Relaxed structures: Tl2Cr2PbO8

In Tl2Cr2PbO8, one Cr atom in 4 was replaced by Co, Ge or Sn. All runs used one cell of 26 atoms, in which the atoms and the lattice relaxed.

Tl2Cr2PbO8 (R-3m), relaxed in HSE06:
{"group": "R-3m", "cell": {"a": 5.816, "c": 22.224}, "sites": [["Cr", "6c", 0, 0, 0.3933], ["O", "6c", 0, 0, 0.321], ["O", "18h", 0.0257, 0.5129, 0.2495], ["Pb", "3a", 0, 0, 0], ["Tl", "6c", 0, 0, 0.2048]]}

Tl2Cr2PbO8 (R-3m), relaxed in revPBE0:
{"group": "R-3m", "cell": {"a": 5.889, "c": 23.769}, "sites": [["Cr", "6c", 0, 0, 0.3888], ["O", "6c", 0, 0, 0.3209], ["O", "18h", 0.0292, 0.5146, 0.2555], ["Pb", "3a", 0, 0, 0], ["Tl", "6c", 0, 0, 0.2143]]}

Co substituting for Cr in Tl2Cr2PbO8 (R-3m), 1 in 4, spin-polarized, relaxed in r2SCAN:
26
Lattice="2.8578 4.9499 0 2.8578 -4.9499 0 0 -3.3 -14.3945" pbc="T T T"
O 2.858 -1.65 -14.147
Cr 2.858 -4.95 -13.033
O 2.858 -6.509 -12.492
O 1.507 -4.17 -12.492
O 4.208 -4.17 -12.492
Tl 2.858 -1.65 -11.513
Tl 2.858 1.65 -10.006
O 2.858 -3.39 -9.102
O 1.351 -0.78 -9.102
O 4.365 -0.78 -9.102
Cr 2.858 -4.95 -8.562
O 2.858 1.65 -7.456
Pb 2.858 -1.65 -7.155
O 2.858 -4.95 -6.937
Co 2.858 1.65 -5.818
O 1.36 -2.515 -5.289
O 4.356 -2.515 -5.289
O 2.858 0.08 -5.289
Tl 2.858 -4.95 -4.393
Tl 2.858 -1.65 -2.875
O 1.505 0.869 -1.914
O 4.21 0.869 -1.914
O 2.858 3.212 -1.914
Cr 2.858 1.65 -1.376
O 2.858 -1.65 -0.265
Pb 2.858 -4.95 -0.006

Co substituting for Cr in Tl2Cr2PbO8 (R-3m), 1 in 4, spin-polarized, relaxed in PBEsol:
26
Lattice="2.8433 4.9247 0 2.8433 -4.9247 0 0 -3.2831 -14.2004" pbc="T T T"
O 2.843 -1.642 -13.943
Cr 2.843 -4.925 -12.851
O 2.843 -6.488 -12.309
O 1.489 -4.143 -12.309
O 4.198 -4.143 -12.309
Tl 2.843 -1.642 -11.339
Tl 2.843 1.642 -9.881
O 2.843 -3.36 -8.999
O 1.355 -0.782 -8.999
O 4.332 -0.782 -8.999
Cr 2.843 -4.925 -8.458
O 2.843 1.642 -7.368
Pb 2.843 -1.642 -7.062
O 2.843 -4.925 -6.833
Co 2.843 1.642 -5.724
O 1.365 -2.495 -5.193
O 4.322 -2.495 -5.193
O 2.843 0.066 -5.193
Tl 2.843 -4.925 -4.311
Tl 2.843 -1.642 -2.864
O 1.487 0.858 -1.905
O 4.2 0.858 -1.905
O 2.843 3.208 -1.905
Cr 2.843 1.642 -1.367
O 2.843 -1.642 -0.278
Pb 2.843 -4.925 -0.008

Co substituting for Cr in Tl2Cr2PbO8 (R-3m), 1 in 4, spin-polarized, relaxed in r2SCAN+rVV10:
26
Lattice="2.829 4.8999 0 2.829 -4.8999 0 0 -3.2666 -14.2241" pbc="T T T"
O 2.829 -1.633 -13.992
Cr 2.829 -4.9 -12.86
O 2.829 -6.457 -12.315
O 1.48 -4.121 -12.315
O 4.178 -4.121 -12.315
Tl 2.829 -1.633 -11.352
Tl 2.829 1.633 -9.906
O 2.829 -3.343 -9.026
O 1.349 -0.779 -9.026
O 4.309 -0.779 -9.026
Cr 2.829 -4.9 -8.483
O 2.829 1.633 -7.357
Pb 2.829 -1.633 -7.058
O 2.829 -4.9 -6.857
Co 2.829 1.633 -5.718
O 1.357 -2.483 -5.178
O 4.301 -2.483 -5.178
O 2.829 0.066 -5.178
Tl 2.829 -4.9 -4.315
Tl 2.829 -1.633 -2.879
O 1.478 0.854 -1.933
O 4.18 0.854 -1.933
O 2.829 3.193 -1.933
Cr 2.829 1.633 -1.392
O 2.829 -1.633 -0.263
Pb 2.829 -4.9 -0.008

Ge substituting for Cr in Tl2Cr2PbO8 (R-3m), 1 in 4, relaxed in r2SCAN:
26
Lattice="2.8616 4.9564 0 2.8616 -4.9564 0 0 -3.3042 -14.7368" pbc="T T T"
O 2.862 -1.652 -14.544
Cr 2.862 -4.956 -13.528
O 2.862 -6.515 -12.978
O 1.512 -4.177 -12.978
O 4.211 -4.177 -12.978
Tl 2.862 -1.652 -12.017
Tl 2.862 1.652 -10.184
O 2.862 -3.356 -8.781
O 1.386 -0.8 -8.781
O 4.337 -0.8 -8.781
Cr 2.862 -4.956 -8.288
O 2.862 1.652 -7.976
Pb 2.862 -1.652 -7.105
O 2.862 -4.956 -6.71
Ge 2.862 1.652 -6.293
O 1.446 -2.47 -5.68
O 4.278 -2.47 -5.68
O 2.862 -0.017 -5.68
Tl 2.862 -4.956 -4.264
Tl 2.862 -1.652 -3.12
O 1.517 0.876 -1.99
O 4.206 0.876 -1.99
O 2.862 3.205 -1.99
Cr 2.862 1.652 -1.443
O 2.862 -1.652 -0.409
Pb 2.862 -4.956 -0.042

Ge substituting for Cr in Tl2Cr2PbO8 (R-3m), 1 in 4, relaxed in PBEsol:
26
Lattice="2.855 4.945 0 2.855 -4.945 0 0 -3.2967 -14.4638" pbc="T T T"
O 2.855 -1.648 -14.243
Cr 2.855 -4.945 -13.254
O 2.855 -6.508 -12.702
O 1.501 -4.163 -12.702
O 4.209 -4.163 -12.702
Tl 2.855 -1.648 -11.752
Tl 2.855 1.648 -10.056
O 2.855 -3.344 -8.675
O 1.387 -0.801 -8.675
O 4.323 -0.801 -8.675
Cr 2.855 -4.945 -8.174
O 2.855 1.648 -7.838
Pb 2.855 -1.648 -7
O 2.855 -4.945 -6.591
Ge 2.855 1.648 -6.146
O 1.455 -2.457 -5.531
O 4.255 -2.457 -5.531
O 2.855 -0.031 -5.531
Tl 2.855 -4.945 -4.152
Tl 2.855 -1.648 -3.126
O 1.505 0.869 -1.959
O 4.204 0.869 -1.959
O 2.855 3.207 -1.959
Cr 2.855 1.648 -1.414
O 2.855 -1.648 -0.409
Pb 2.855 -4.945 -0.038

Ge substituting for Cr in Tl2Cr2PbO8 (R-3m), 1 in 4, relaxed in r2SCAN+rVV10:
26
Lattice="2.8375 4.9147 0 2.8375 -4.9147 0 0 -3.2764 -14.3958" pbc="T T T"
O 2.837 -1.638 -14.159
Cr 2.837 -4.915 -13.136
O 2.837 -6.47 -12.583
O 1.49 -4.137 -12.583
O 4.185 -4.137 -12.583
Tl 2.837 -1.638 -11.6
Tl 2.837 1.638 -10.041
O 2.837 -3.316 -8.691
O 1.385 -0.799 -8.691
O 4.29 -0.799 -8.691
Cr 2.837 -4.915 -8.193
O 2.837 1.638 -7.814
Pb 2.837 -1.638 -6.988
O 2.837 -4.915 -6.614
Ge 2.837 1.638 -6.131
O 1.445 -2.442 -5.529
O 4.23 -2.442 -5.529
O 2.837 -0.031 -5.529
Tl 2.837 -4.915 -4.169
Tl 2.837 -1.638 -3.078
O 1.494 0.863 -1.947
O 4.181 0.863 -1.947
O 2.837 3.19 -1.947
Cr 2.837 1.638 -1.397
O 2.837 -1.638 -0.36
Pb 2.837 -4.915 -0.017

Ge substituting for Cr in Tl2Cr2PbO8 (R-3m), 1 in 4, relaxed in HSE06:
26
Lattice="2.8829 4.9934 0 2.8829 -4.9934 0 0 -3.3289 -15.9762" pbc="T T T"
Cr 2.883 -4.993 -14.965
O 2.883 -6.539 -14.427
O 1.544 -4.221 -14.427
O 4.222 -4.221 -14.427
Tl 2.883 -1.664 -13.47
Tl 2.883 1.664 -10.65
O 2.883 -3.404 -9.121
O 1.376 -0.795 -9.121
O 4.39 -0.795 -9.121
Cr 2.883 -4.993 -8.644
O 2.883 1.664 -8.499
Pb 2.883 -1.664 -7.517
O 2.883 -4.993 -7.084
Ge 2.883 1.664 -6.816
O 1.438 -2.499 -6.193
O 4.328 -2.499 -6.193
O 2.883 0.004 -6.193
Tl 2.883 -4.993 -4.665
Tl 2.883 -1.664 -3.217
O 1.55 0.895 -2.173
O 4.216 0.895 -2.173
O 2.883 3.204 -2.173
Cr 2.883 1.664 -1.635
O 2.883 -1.664 -0.593
Pb 2.883 -4.993 -0.215
O 2.883 1.664 -0.013

Sn substituting for Cr in Tl2Cr2PbO8 (R-3m), 1 in 4, relaxed in r2SCAN:
26
Lattice="2.9989 5.1942 0 2.9989 -5.1942 0 0 -3.4628 -13.559" pbc="T T T"
O 2.999 -1.731 -13.284
Cr 2.999 -5.194 -12.715
O 2.999 -6.728 -12.164
O 1.67 -4.427 -12.164
O 4.327 -4.427 -12.164
Tl 2.999 -1.731 -10.584
Tl 2.999 1.731 -9.201
O 2.999 -3.634 -8.616
O 1.351 -0.78 -8.616
O 4.646 -0.78 -8.616
Cr 2.999 -5.194 -8.083
O 2.999 1.731 -6.931
O 2.999 -5.194 -6.444
Pb 2.999 -1.731 -6.428
Sn 2.999 1.731 -5.037
O 1.645 -2.513 -4.522
O 4.353 -2.513 -4.522
O 2.999 -0.168 -4.522
Tl 2.999 -5.194 -3.976
Tl 2.999 -1.731 -2.969
O 1.638 0.946 -1.863
O 4.36 0.946 -1.863
O 2.999 3.303 -1.863
Cr 2.999 1.731 -1.326
O 2.999 -1.731 -0.851
Pb 2.999 -5.194 -0.162

Sn substituting for Cr in Tl2Cr2PbO8 (R-3m), 1 in 4, relaxed in PBEsol:
26
Lattice="2.989 5.1772 0 2.989 -5.1772 0 0 -3.4514 -13.459" pbc="T T T"
O 2.989 -1.726 -13.162
Cr 2.989 -5.177 -12.605
O 2.989 -6.717 -12.053
O 1.656 -4.407 -12.053
O 4.322 -4.407 -12.053
Tl 2.989 -1.726 -10.5
Tl 2.989 1.726 -9.161
O 2.989 -3.61 -8.554
O 1.357 -0.783 -8.554
O 4.621 -0.783 -8.554
Cr 2.989 -5.177 -8.023
O 2.989 1.726 -6.909
O 2.989 -5.177 -6.386
Pb 2.989 -1.726 -6.424
Sn 2.989 1.726 -5.009
O 1.651 -2.498 -4.512
O 4.327 -2.498 -4.512
O 2.989 -0.181 -4.512
Tl 2.989 -5.177 -3.934
Tl 2.989 -1.726 -2.947
O 1.623 0.937 -1.841
O 4.355 0.937 -1.841
O 2.989 3.303 -1.841
Cr 2.989 1.726 -1.307
O 2.989 -1.726 -0.836
Pb 2.989 -5.177 -0.152

Sn substituting for Cr in Tl2Cr2PbO8 (R-3m), 1 in 4, relaxed in r2SCAN+rVV10:
26
Lattice="2.9652 5.1358 0 2.9652 -5.1358 0 0 -3.4239 -13.4487" pbc="T T T"
O 2.965 -1.712 -13.176
Cr 2.965 -5.136 -12.546
O 2.965 -6.67 -11.993
O 1.637 -4.369 -11.993
O 4.293 -4.369 -11.993
Tl 2.965 -1.712 -10.519
Tl 2.965 1.712 -9.194
O 2.965 -3.577 -8.579
O 1.35 -0.78 -8.579
O 4.58 -0.78 -8.579
Cr 2.965 -5.136 -8.045
O 2.965 1.712 -6.918
O 2.965 -5.136 -6.406
Pb 2.965 -1.712 -6.4
Sn 2.965 1.712 -5.024
O 1.631 -2.482 -4.485
O 4.299 -2.482 -4.485
O 2.965 -0.172 -4.485
Tl 2.965 -5.136 -3.952
Tl 2.965 -1.712 -2.918
O 1.604 0.926 -1.862
O 4.326 0.926 -1.862
O 2.965 3.284 -1.862
Cr 2.965 1.712 -1.329
O 2.965 -1.712 -0.793
Pb 2.965 -5.136 -0.136

Sn substituting for Cr in Tl2Cr2PbO8 (R-3m), 1 in 4, relaxed in HSE06:
26
Lattice="3.0371 5.2604 0 3.0371 -5.2604 0 0 -3.507 -13.6966" pbc="T T T"
O 3.037 -1.753 -13.435
Cr 3.037 -5.26 -12.976
O 3.037 -6.775 -12.43
O 1.726 -4.503 -12.43
O 4.349 -4.503 -12.43
Tl 3.037 -1.753 -10.653
Tl 3.037 1.753 -9.17
O 3.037 -3.715 -8.637
O 1.339 -0.773 -8.637
O 4.736 -0.773 -8.637
Cr 3.037 -5.26 -8.11
O 3.037 1.753 -6.92
O 3.037 -5.26 -6.484
Pb 3.037 -1.753 -6.434
Sn 3.037 1.753 -5.034
O 1.656 -2.551 -4.543
O 4.418 -2.551 -4.543
O 3.037 -0.159 -4.543
Tl 3.037 -5.26 -4.019
Tl 3.037 -1.753 -3.045
O 1.689 0.975 -1.857
O 4.385 0.975 -1.857
O 3.037 3.31 -1.857
Cr 3.037 1.753 -1.32
O 3.037 -1.753 -0.97
Pb 3.037 -5.26 -0.235

Sn substituting for Cr in Tl2Cr2PbO8 (R-3m), 1 in 4, relaxed in revPBE0:
26
Lattice="3.0738 5.324 0 3.0738 -5.324 0 0 -3.5493 -13.9176" pbc="T T T"
O 3.074 -1.775 -13.674
Cr 3.074 -5.324 -13.259
O 3.074 -6.839 -12.711
O 1.761 -4.566 -12.711
O 4.386 -4.566 -12.711
Tl 3.074 -1.775 -10.803
Tl 3.074 1.775 -9.23
O 3.074 -3.776 -8.74
O 1.341 -0.774 -8.74
O 4.807 -0.774 -8.74
Cr 3.074 -5.324 -8.21
O 3.074 1.775 -6.969
O 3.074 -5.324 -6.579
Pb 3.074 -1.775 -6.487
Sn 3.074 1.775 -5.081
O 1.671 -2.584 -4.604
O 4.476 -2.584 -4.604
O 3.074 -0.155 -4.604
Tl 3.074 -5.324 -4.095
Tl 3.074 -1.775 -3.112
O 1.723 0.995 -1.881
O 4.424 0.995 -1.881
O 3.074 3.334 -1.881
Cr 3.074 1.775 -1.339
O 3.074 -1.775 -1.038
Pb 3.074 -5.324 -0.285
